Relaxed surfaces of Ba10CuB5N12 (P42/m)

Miller indices refer to the conventional cell with roughly a = 8.2 Å, c = 16.3 Å. A slab's termination, or an adsorbate's site, needn't be the most stable one. Unless it was free, the lattice is the bulk crystal's, which may come from another functional.

A (001) slab (10 B, 20 Ba, 2 Cu and 24 N atoms), relaxed in r2SCAN with the first 24 atoms held:
56
Lattice="8.2565 0 0 0 8.2565 0 0 0 32.1349" pbc="T T F"
N 4.128 4.128 12.734
Ba 0 0 14.086
Cu 4.128 0 14.086
N 2.411 0.4 14.086
N 7.99 2.805 14.086
B 0 4.128 14.086
B 4.128 4.128 14.086
N 0.266 5.451 14.086
N 5.846 7.857 14.086
N 4.128 4.128 15.437
Ba 1.979 2.154 16.039
Ba 6.277 6.102 16.039
Ba 6.078 1.854 16.096
Ba 2.179 6.402 16.096
N 0 0 16.81
B 4.128 0 18.116
N 3.979 1.345 18.108
N 4.277 6.911 18.108
B 0 0 18.155
N 6.911 3.979 18.203
B 0 4.128 18.194
Ba 4.128 4.128 18.155
N 1.345 4.277 18.203
N 0 0 19.5
Ba 6.522 1.737 8.39
Ba 1.734 6.519 8.39
N 0 0 8.758
Ba 4.128 4.128 9.975
B 0 0 10.098
B 4.128 0 10.056
N 4.4 1.327 10.068
N 6.953 3.754 10.117
B 0 4.128 10.104
N 1.303 4.502 10.117
N 3.856 6.929 10.068
N 0 0 11.431
Ba 1.995 1.978 11.97
Ba 6.262 6.278 11.97
Ba 6.073 2.042 12.27
Ba 2.183 6.214 12.27
Ba 1.934 1.898 20.03
Ba 6.322 6.359 20.03
Ba 6.286 2.179 20.531
Ba 1.971 6.077 20.531
N 4.128 4.128 20.726
B 4.128 0 22.144
N 2.789 0.166 22.143
N 0.391 2.404 22.139
B 4.128 4.128 22.06
N 7.865 5.853 22.139
N 5.468 8.09 22.143
Cu 0 4.128 22.344
Ba 0 0 22.765
N 4.128 4.128 23.395
Ba 2.434 2.334 23.773
Ba 5.823 5.923 23.773

A (001) slab (10 B, 20 Ba, 2 Cu and 24 N atoms), relaxed in r2SCAN with the first 28 atoms held:
56
Lattice="8.2565 0 0 0 8.2565 0 0 0 33.4709" pbc="T T F"
Ba 0 0 13.315
Cu 4.128 0 13.315
N 2.411 0.4 13.315
N 7.99 2.805 13.315
B 0 4.128 13.315
B 4.128 4.128 13.315
N 0.266 5.451 13.315
N 5.846 7.857 13.315
N 4.128 4.128 14.666
Ba 6.078 1.854 15.325
Ba 1.979 2.154 15.268
Ba 6.277 6.102 15.268
Ba 2.179 6.402 15.325
N 0 0 16.039
B 4.128 0 17.345
N 3.979 1.345 17.337
N 4.277 6.911 17.337
B 0 0 17.384
N 6.911 3.979 17.432
B 0 4.128 17.423
Ba 4.128 4.128 17.384
N 1.345 4.277 17.432
N 0 0 18.73
Ba 1.854 2.179 19.444
Ba 6.402 6.078 19.444
Ba 6.102 1.979 19.5
Ba 2.154 6.277 19.5
N 4.128 4.128 20.102
N 0 0 8.208
B 0 0 9.505
N 0 0 10.9
Ba 6.216 1.764 11.259
Ba 2.04 6.492 11.259
Ba 2.01 2.171 11.449
Ba 6.246 6.086 11.449
N 4.128 4.128 11.959
N 8.057 2.366 21.238
N 0.2 5.891 21.238
B 4.128 0 21.331
N 2.784 0.13 21.32
Cu 0 4.128 21.29
N 5.473 8.127 21.32
B 4.128 4.128 21.448
Ba 0 0 21.692
N 4.128 4.128 22.806
Ba 2.362 2.06 23.415
Ba 6.252 2.358 23.432
Ba 2.005 5.898 23.432
Ba 5.895 6.196 23.415
N 4.295 1.344 25.017
N 1.342 3.944 25.043
N 6.915 4.312 25.043
N 3.962 6.912 25.017
B 4.128 0 25.086
B 0 4.128 25.113
Ba 4.128 4.128 25.915

A (110) slab (20 B, 40 Ba, 4 Cu and 48 N atoms), relaxed in r2SCAN with the first 40 atoms held:
112
Lattice="11.6764 0 0 0 16.2782 0 0 0 27.7237" pbc="T T F"
N 1.796 8.139 11.69
N 3.976 4.022 11.789
N 3.976 12.256 11.789
N 1.422 0 11.874
N 7.911 4.117 11.999
N 7.911 12.161 11.999
N 9.505 0 12.066
N 9.689 8.139 12.44
Ba 2.852 2.01 13.632
Ba 2.852 14.268 13.632
Ba 2.923 6.186 13.738
Ba 2.923 10.093 13.738
Ba 0 0 13.862
B 5.838 0 13.862
N 5.838 1.352 13.862
N 0 2.724 13.862
B 0 4.07 13.862
Ba 5.838 4.07 13.862
N 0 5.415 13.862
N 5.838 6.788 13.862
Ba 0 8.139 13.862
B 5.838 8.139 13.862
N 5.838 9.491 13.862
N 0 10.863 13.862
B 0 12.209 13.862
Ba 5.838 12.209 13.862
N 0 13.554 13.862
N 5.838 14.927 13.862
Ba 8.753 6.186 13.986
Ba 8.753 10.093 13.986
Ba 8.825 2.01 14.092
Ba 8.825 14.268 14.092
N 1.987 8.139 15.284
N 2.172 0 15.657
N 3.765 4.117 15.724
N 3.765 12.161 15.724
N 10.255 0 15.849
N 7.701 4.022 15.935
N 7.701 12.256 15.935
N 9.881 8.139 16.034
Ba 5.483 7.856 7.921
Ba 6.407 16.252 7.921
Ba 11.449 12.455 8.106
B 0.476 0.095 8.189
N 0.572 1.447 8.199
N 5.87 2.6 8.194
B 5.996 3.939 8.182
Ba 0.115 4.076 8.173
B 11.391 8.307 8.229
N 11.494 9.675 8.24
N 5.451 10.596 8.176
B 5.536 11.96 8.161
N 5.622 13.298 8.233
N 6.096 5.286 8.268
N 11.282 6.965 8.297
N 0.411 15.018 8.263
Ba 8.693 6.026 8.443
Ba 8.434 10.267 8.352
Ba 3.097 14.271 8.461
Ba 3.235 2.173 8.638
Ba 2.643 9.962 8.673
N 7.482 8.174 9.466
N 4.33 16.236 9.595
N 1.9 12.13 10.042
N 9.708 12.077 9.996
N 9.848 4.237 10.114
N 7.7 16.178 10.097
N 1.759 4.014 10.248
N 4.003 8.146 10.164
Ba 6.03 14.182 10.816
Cu 2.922 16.251 10.838
Ba 11.44 1.91 10.87
Ba 6.181 1.957 10.891
Ba 5.786 6.008 10.885
B 2.909 8.087 10.948
B 2.93 12.2 10.935
Ba 11.445 14.431 10.924
B 2.858 4.057 11.026
Ba 11.661 6.159 10.999
Cu 8.597 8.137 10.985
Ba 5.904 10.013 10.967
B 8.805 12.149 11
B 8.884 4.163 11.059
Ba 11.358 10.148 11.086
B 8.615 16.218 11.062
B 8.644 8.215 16.555
B 2.715 12.102 16.578
B 3.137 16.246 16.587
Ba 0.394 2.147 16.708
B 8.833 3.923 16.65
B 2.845 4.3 16.685
Ba 11.532 5.945 16.659
B 8.764 12.445 16.738
Ba 5.4 14.154 16.708
Ba 5.939 6.185 16.77
Cu 2.898 7.909 16.78
Ba 11.504 10.439 16.833
Ba 0.319 14.266 16.808
Ba 5.743 1.763 16.88
N 7.374 8.294 16.928
Cu 8.957 0.237 17.02
Ba 5.417 9.859 16.982
N 9.965 3.765 17.356
N 1.662 12.083 17.376
N 9.833 12.722 17.503
N 4.14 16.175 17.455
N 1.895 4.47 17.628
N 4.141 7.563 18.048
N 7.717 0.429 18.399
Ba 8.596 14.444 19.086
Ba 8.777 2.415 19.299
Ba 2.958 6.026 19.387

A (102) slab (20 B, 40 Ba, 4 Cu and 48 N atoms), relaxed in r2SCAN with the first 40 atoms held:
112
Lattice="8.2565 0 0 0 23.1874 0 0 0 27.6749" pbc="T T F"
N 4.277 1.699 11.99
N 0 3.635 12.037
N 4.128 9.437 12.041
N 0 15.229 12.037
N 7.99 19.14 12.008
N 4.128 21.03 12.041
N 4.277 13.36 12.057
N 7.857 7.265 12.285
N 2.411 17.426 13.696
N 2.805 5.737 13.79
N 1.345 11.418 13.839
Ba 2.179 14.41 13.847
Ba 1.854 8.511 13.879
B 0 11.318 13.949
Ba 1.979 20.047 13.856
N 1.345 23.078 13.906
Ba 2.154 2.767 13.975
Ba 0 5.548 13.977
B 4.128 5.548 13.977
Ba 6.102 8.329 13.979
N 6.911 11.205 14.048
Ba 4.128 11.345 13.977
Ba 0 17.142 13.977
Cu 4.128 17.142 13.977
Ba 4.128 22.939 13.977
B 0 22.966 14.005
Ba 6.402 2.585 14.075
Ba 6.277 14.236 14.098
Ba 6.078 19.873 14.107
N 6.911 22.866 14.115
N 5.451 5.358 14.164
N 5.846 16.857 14.258
N 0.4 3.831 15.669
N 4.128 1.659 15.913
N 0 7.461 15.917
N 4.128 13.253 15.913
N 0.266 15.144 15.947
N 0 19.054 15.917
N 3.979 20.923 15.897
N 3.979 9.396 15.964
Ba 8.25 22.77 7.358
Ba 7.809 11.715 8.094
Ba 3.949 5.559 8.272
Ba 4.432 16.995 8.281
N 1.531 17.184 8.337
N 2.33 22.935 8.298
N 1.219 5.311 8.435
Ba 2.261 9.027 8.433
B 3.982 11.416 8.402
N 2.662 11.731 8.391
B 0.175 17.335 8.392
Cu 4.187 22.967 8.392
Ba 2.048 2.438 8.523
B 8.119 5.4 8.454
N 5.232 10.914 8.496
N 7.092 17.496 8.54
Ba 2.221 20.216 8.469
N 6.014 23.011 8.48
N 6.764 5.471 8.559
Ba 6.33 8.346 8.585
Ba 6.257 2.521 8.692
Ba 1.915 14.398 8.732
Ba 6.318 20.119 8.762
N 0.08 9.756 9.574
N 4.039 3.554 10.033
N 4.019 7.532 10.107
N 4.175 19.125 10.107
N 0.223 20.968 10.096
N 0.088 1.705 10.168
N 0.01 13.236 10.222
N 3.949 15.314 10.215
B 4.147 2.63 11.036
Cu 8.124 8.518 10.998
Ba 2.062 22.961 11.013
B 0.053 2.671 11.114
Ba 1.725 5.734 11.102
B 4.079 8.485 11.089
B 8.226 14.234 11.138
B 4.133 14.315 11.123
B 4.158 20.069 11.1
B 8.25 20.054 11.074
Ba 6.403 22.909 11.13
Ba 1.863 11.367 11.156
Ba 6.141 11.403 11.168
Ba 2.03 17.363 11.162
Ba 6.17 16.915 11.318
Ba 5.972 5.541 11.352
B 0.1 20.176 16.639
B 4.049 8.265 16.675
B 0.03 8.584 16.675
B 0.064 14.046 16.694
B 4.092 14.375 16.661
B 4.113 19.834 16.686
B 4.293 2.666 16.793
Cu 8.167 2.675 16.929
Ba 6.194 5.743 16.941
Ba 2.25 5.474 17.027
Ba 6.236 22.537 16.992
Ba 1.779 23.163 17.04
Ba 6.251 11.252 17.127
Ba 1.924 11.446 17.11
Ba 6.159 16.988 17.115
Ba 2.192 17.201 17.1
N 4.157 7.1 17.314
N 0.043 9.719 17.35
N 4.07 15.516 17.33
N 0.167 21.339 17.283
N 8.109 12.921 17.365
N 4.293 18.731 17.389
N 4.483 3.658 17.68
N 7.587 1.393 18.026
Ba 6.036 2.543 19.368

A (102) slab (20 B, 40 Ba, 4 Cu and 48 N atoms), relaxed in r2SCAN with the first 40 atoms held:
112
Lattice="8.2565 0 0 0 23.1874 0 0 0 27.6749" pbc="T T F"
N 4.277 1.699 11.99
N 0 3.635 12.037
N 4.128 9.437 12.041
N 0 15.229 12.037
N 7.99 19.14 12.008
N 4.128 21.03 12.041
N 4.277 13.36 12.057
N 7.857 7.265 12.285
N 2.411 17.426 13.696
N 2.805 5.737 13.79
N 1.345 11.418 13.839
Ba 2.179 14.41 13.847
Ba 1.854 8.511 13.879
B 0 11.318 13.949
Ba 1.979 20.047 13.856
N 1.345 23.078 13.906
Ba 2.154 2.767 13.975
Ba 0 5.548 13.977
B 4.128 5.548 13.977
Ba 6.102 8.329 13.979
N 6.911 11.205 14.048
Ba 4.128 11.345 13.977
Ba 0 17.142 13.977
Cu 4.128 17.142 13.977
Ba 4.128 22.939 13.977
B 0 22.966 14.005
Ba 6.402 2.585 14.075
Ba 6.277 14.236 14.098
Ba 6.078 19.873 14.107
N 6.911 22.866 14.115
N 5.451 5.358 14.164
N 5.846 16.857 14.258
N 0.4 3.831 15.669
N 4.128 1.659 15.913
N 0 7.461 15.917
N 4.128 13.253 15.913
N 0.266 15.144 15.947
N 0 19.054 15.917
N 3.979 20.923 15.897
N 3.979 9.396 15.964
Ba 8.204 22.913 7.142
Ba 7.846 11.734 8.105
Ba 2.25 2.212 8.336
Ba 3.941 5.542 8.296
B 3.849 11.359 8.342
N 2.524 11.665 8.312
Ba 4.426 17.036 8.3
N 1.549 17.152 8.323
N 2.375 22.904 8.252
Cu 4.261 22.931 8.341
B 8.097 5.791 8.429
N 1.178 6.034 8.404
B 0.195 17.319 8.381
N 6.075 23.011 8.443
N 6.754 5.591 8.543
Ba 2.049 8.79 8.507
N 5.129 10.937 8.462
N 7.115 17.499 8.537
Ba 2.21 20.271 8.465
Ba 6.196 8.439 8.628
Ba 6.419 2.645 8.656
Ba 1.953 14.384 8.734
Ba 6.415 20.127 8.807
N 8.215 9.797 9.617
N 4.093 3.54 10.006
N 0.222 1.778 10.104
N 3.984 7.501 10.147
N 4.198 19.134 10.098
N 0.03 13.241 10.22
N 3.963 15.325 10.224
N 0.286 21.019 10.179
B 4.177 2.62 11.017
Cu 8.065 8.535 11.02
Ba 2.084 22.981 11.012
B 0.127 2.703 11.084
Ba 1.689 5.693 11.09
B 4.055 8.469 11.11
Ba 1.867 11.341 11.128
Ba 6.132 11.424 11.144
B 8.236 14.238 11.136
B 4.14 14.324 11.131
B 0.029 20.085 11.123
B 4.17 20.076 11.093
Ba 6.442 22.974 11.09
Ba 2.023 17.378 11.152
Ba 6.171 16.927 11.325
Ba 5.945 5.562 11.363
B 0.102 20.173 16.643
B 4.052 8.267 16.679
B 0.029 8.584 16.675
B 0.067 14.047 16.696
B 4.086 14.369 16.671
B 4.11 19.83 16.682
B 4.292 2.669 16.788
Cu 8.17 2.673 16.927
Ba 6.197 5.745 16.944
Ba 2.255 5.482 17.019
Ba 6.242 22.531 16.984
Ba 1.788 23.152 17.032
Ba 6.252 11.254 17.121
Ba 1.928 11.44 17.104
Ba 6.146 16.974 17.11
Ba 2.186 17.197 17.105
N 4.163 7.103 17.319
N 0.171 21.335 17.289
N 0.041 9.718 17.35
N 8.114 12.923 17.369
N 4.058 15.502 17.352
N 4.287 18.724 17.38
N 4.484 3.661 17.676
N 7.586 1.392 18.021
Ba 6.024 2.533 19.363

A (100) slab (20 B, 40 Ba, 4 Cu and 48 N atoms), relaxed in r2SCAN with the first 50 atoms held:
112
Lattice="8.2565 0 0 0 16.2782 0 0 0 32.4878" pbc="T T F"
N 0.4 0 12.465
N 0.266 8.139 12.86
N 1.345 4.022 14.034
N 1.345 12.256 14.034
Cu 0 0 14.183
B 4.128 0 14.183
N 4.128 1.352 14.183
B 0 4.031 14.183
Ba 4.128 4.07 14.183
N 4.128 6.788 14.183
B 0 8.139 14.183
B 4.128 8.139 14.183
N 4.128 9.491 14.183
B 0 12.247 14.183
Ba 4.128 12.209 14.183
N 4.128 14.927 14.183
N 6.911 4.022 14.332
N 6.911 12.256 14.332
N 7.99 8.139 15.505
N 7.857 0 15.9
Ba 1.854 2.01 16.132
Ba 1.854 14.268 16.132
Ba 1.979 6.186 16.156
Ba 1.979 10.093 16.156
Ba 6.102 1.954 16.331
Ba 6.102 14.325 16.331
Ba 6.078 6.129 16.457
Ba 6.078 10.149 16.457
N 3.979 4.117 16.965
N 3.979 12.161 16.965
N 2.411 8.139 17.911
N 2.805 0 18.045
Ba 0 0 18.311
B 4.128 0 18.311
N 0 2.724 18.311
B 0 4.07 18.311
B 4.128 4.108 18.311
N 0 5.415 18.311
Ba 0 8.139 18.311
Cu 4.128 8.139 18.311
N 0 10.863 18.311
B 0 12.209 18.311
B 4.128 12.17 18.311
N 0 13.554 18.311
N 5.451 0 18.577
N 5.846 8.139 18.711
N 4.277 4.117 19.656
N 4.277 12.161 19.656
Ba 2.179 6.129 20.165
Ba 2.179 10.149 20.165
Ba 6.492 5.165 8.317
Ba 2.206 4.496 8.444
Ba 5.717 10.018 8.556
N 4.539 3.848 8.978
N 6.034 7.471 9.319
N 2.525 6.778 9.436
Cu 4.22 7.308 9.416
Ba 0.302 7.98 9.726
Ba 0.21 16.163 9.667
N 0.404 2.641 10.022
N 7.861 10.591 10.156
B 8.101 11.942 10.231
N 2.999 16.214 10.204
B 4.35 16.257 10.249
B 0.112 3.898 10.338
B 4.468 3.984 10.301
N 4.089 10.32 10.344
N 5.691 0.036 10.438
N 0.118 13.226 10.441
N 8.13 5.214 10.489
B 4.259 11.538 10.863
N 4.36 4.143 11.626
N 4.406 12.58 11.661
Ba 2.349 1.823 11.924
Ba 2.245 14.279 11.87
Ba 6.49 1.973 12.001
Ba 1.883 10.353 11.951
Ba 2.116 6.026 12.084
Ba 6.419 14.308 12.063
Ba 6.278 6.159 12.159
Ba 6.322 10.128 12.358
Ba 2.316 14.202 19.998
Ba 2.168 1.964 20.291
Ba 6.19 2.265 20.271
Ba 6.167 10.053 20.408
Ba 6.475 14.297 20.453
Ba 6.343 6.25 20.557
N 0.347 7.786 20.923
N 0.705 15.979 20.989
B 8.196 8.59 21.903
N 4.079 6.994 22.058
N 1.32 3.826 22.276
B 8.225 3.906 22.329
B 3.88 8.298 22.267
Cu 8.088 0.381 22.386
N 6.874 3.913 22.395
N 3.648 9.63 22.393
N 1.539 12.404 22.434
N 4.325 15.061 22.432
B 4.219 0.135 22.468
B 0.196 12.605 22.539
N 4.058 1.473 22.59
Ba 4.013 4.521 22.553
Ba 4.425 12.086 22.6
N 7.747 9.551 22.705
N 7.184 12.989 22.748
Ba 1.808 14.802 23.547
Ba 1.444 10.112 23.989
N 7.84 0.57 24.229
Ba 1.695 2.102 24.238
Ba 6.111 2.278 24.349
Ba 6.284 14.812 24.439

A (100) slab (20 B, 40 Ba, 4 Cu and 48 N atoms), relaxed in r2SCAN with the first 50 atoms held:
112
Lattice="8.2565 0 0 0 16.2782 0 0 0 32.4878" pbc="T T F"
N 0.4 0 12.465
N 0.266 8.139 12.86
N 1.345 4.022 14.034
N 1.345 12.256 14.034
Cu 0 0 14.183
B 4.128 0 14.183
N 4.128 1.352 14.183
B 0 4.031 14.183
Ba 4.128 4.07 14.183
N 4.128 6.788 14.183
B 0 8.139 14.183
B 4.128 8.139 14.183
N 4.128 9.491 14.183
B 0 12.247 14.183
Ba 4.128 12.209 14.183
N 4.128 14.927 14.183
N 6.911 4.022 14.332
N 6.911 12.256 14.332
N 7.99 8.139 15.505
N 7.857 0 15.9
Ba 1.854 2.01 16.132
Ba 1.854 14.268 16.132
Ba 1.979 6.186 16.156
Ba 1.979 10.093 16.156
Ba 6.102 1.954 16.331
Ba 6.102 14.325 16.331
Ba 6.078 6.129 16.457
Ba 6.078 10.149 16.457
N 3.979 4.117 16.965
N 3.979 12.161 16.965
N 2.411 8.139 17.911
N 2.805 0 18.045
Ba 0 0 18.311
B 4.128 0 18.311
N 0 2.724 18.311
B 0 4.07 18.311
B 4.128 4.108 18.311
N 0 5.415 18.311
Ba 0 8.139 18.311
Cu 4.128 8.139 18.311
N 0 10.863 18.311
B 0 12.209 18.311
B 4.128 12.17 18.311
N 0 13.554 18.311
N 5.451 0 18.577
N 5.846 8.139 18.711
N 4.277 4.117 19.656
N 4.277 12.161 19.656
Ba 2.179 6.129 20.165
Ba 2.179 10.149 20.165
Ba 6.52 5.164 8.303
Ba 2.242 4.442 8.435
Ba 5.679 9.97 8.573
N 4.59 3.816 8.982
N 6.035 7.471 9.326
N 2.518 6.717 9.44
Cu 4.225 7.212 9.375
Ba 0.323 7.997 9.705
Ba 0.215 16.165 9.657
N 0.43 2.634 10.02
N 7.856 10.598 10.159
B 8.097 11.948 10.232
N 3.001 16.21 10.196
B 4.352 16.259 10.244
B 0.12 3.889 10.334
B 4.492 3.964 10.301
N 5.691 0.046 10.438
N 4.07 10.31 10.379
N 0.115 13.233 10.439
N 8.108 5.196 10.499
B 4.247 11.536 10.877
N 4.354 4.123 11.624
N 4.405 12.591 11.658
Ba 2.365 1.822 11.923
Ba 2.244 14.273 11.863
Ba 6.5 1.996 11.99
Ba 1.869 10.347 11.968
Ba 2.102 6.013 12.066
Ba 6.253 6.181 12.119
Ba 6.415 14.311 12.058
Ba 6.318 10.122 12.355
Ba 2.315 14.205 20.006
Ba 2.168 1.965 20.295
Ba 6.19 2.264 20.272
Ba 6.171 10.057 20.412
Ba 6.474 14.301 20.454
Ba 6.345 6.249 20.559
N 0.347 7.783 20.923
N 0.696 15.984 20.979
B 8.199 8.591 21.902
N 4.078 6.994 22.059
N 1.321 3.826 22.277
B 8.225 3.906 22.328
B 3.88 8.299 22.266
Cu 8.094 0.378 22.388
N 6.874 3.911 22.392
N 3.649 9.632 22.392
N 1.54 12.411 22.437
N 4.324 15.062 22.435
B 4.217 0.136 22.471
B 0.197 12.609 22.537
N 4.055 1.473 22.594
Ba 4.015 4.519 22.556
Ba 4.42 12.09 22.602
N 7.754 9.555 22.702
N 7.182 12.987 22.741
Ba 1.813 14.802 23.567
Ba 1.444 10.119 23.992
N 7.85 0.564 24.231
Ba 1.694 2.106 24.247
Ba 6.116 2.272 24.349
Ba 6.29 14.806 24.446
